Relaxed point defects in Ti5WPt7Ge5Sb2 (P1)

Each is one defect in a periodic cell, named by the atoms that it adds and removes. Nearby atoms may have rearranged, and its site needn't be the most stable one. Unless it was free, the lattice is the bulk crystal's, which may come from another functional.

One interstitial He atom (Ge15HePt21Sb6Ti15W3), relaxed in r2SCAN with the lattice free:
61
Lattice="-4.8995 -5.8466 -7.1494 0.027 -8.6324 7.1395 -18.3591 -4.4487 -14.2685" pbc="T T T"
W -18.462 -8.237 -16.4
Ge -19.578 -10.967 -15.8
Ti -20.842 -13.585 -15.348
Sb -22.087 -16.441 -14.804
Sb -15.994 -9.244 -14.804
Pt -17.208 -6.941 -14.652
Pt -19.737 -12.154 -13.529
Sb -16.127 -5.314 -12.837
Pt -15.933 -10.166 -12.35
Ti -17.242 -7.996 -12.23
Ge -18.376 -10.709 -11.927
Pt -18.403 -15.655 -11.495
Pt -12.303 -8.412 -11.497
Ti -19.628 -13.361 -11.265
Ti -13.524 -6.126 -11.27
Ge -14.741 -8.765 -10.707
Pt -15.991 -6.545 -10.434
Ti -15.971 -11.513 -10.212
Ge -17.248 -14.141 -9.676
Pt -18.463 -11.831 -9.66
Ge -11.153 -6.897 -9.665
Pt -12.361 -4.61 -9.647
W -12.332 -9.631 -9.268
Ge -13.449 -12.362 -8.665
Pt -14.682 -10.029 -8.452
Ti -14.715 -14.983 -8.211
Ti -8.617 -7.745 -8.216
Sb -9.87 -10.625 -7.668
Pt -11.096 -8.314 -7.519
Ge -13.511 -8.484 -6.651
Pt -13.601 -13.547 -6.395
Pt -7.543 -6.317 -6.385
Ti -14.666 -11.236 -6.13
Ti -8.567 -3.998 -6.131
Sb -10.042 -6.703 -5.709
Pt -9.802 -11.561 -5.217
Pt -3.691 -4.317 -5.215
Ti -11.112 -9.394 -5.095
Ge -12.246 -12.109 -4.781
Ge -6.154 -4.864 -4.769
Pt -6.176 -9.811 -4.36
Ti -7.403 -7.519 -4.132
Ge -8.615 -10.16 -3.571
Ge -2.508 -2.918 -3.57
Pt -9.864 -7.94 -3.302
Ti -9.843 -12.907 -3.08
Ti -3.739 -5.669 -3.085
Ge -5.024 -8.29 -2.53
Pt -6.231 -6.006 -2.508
W -6.206 -11.022 -2.129
Ge -7.343 -13.75 -1.539
Pt -8.561 -11.425 -1.315
Pt -2.46 -4.193 -1.319
Pt -4.967 -9.699 -0.381
He -0.093 -0.05 -0.071
Ge -7.381 -9.878 0.482
Ge -1.292 -2.659 0.483
Ti -2.437 -5.393 1.004
Sb -3.892 -8.093 1.423
Ti -4.983 -10.789 2.041
Pt -3.74 -9.334 3.83
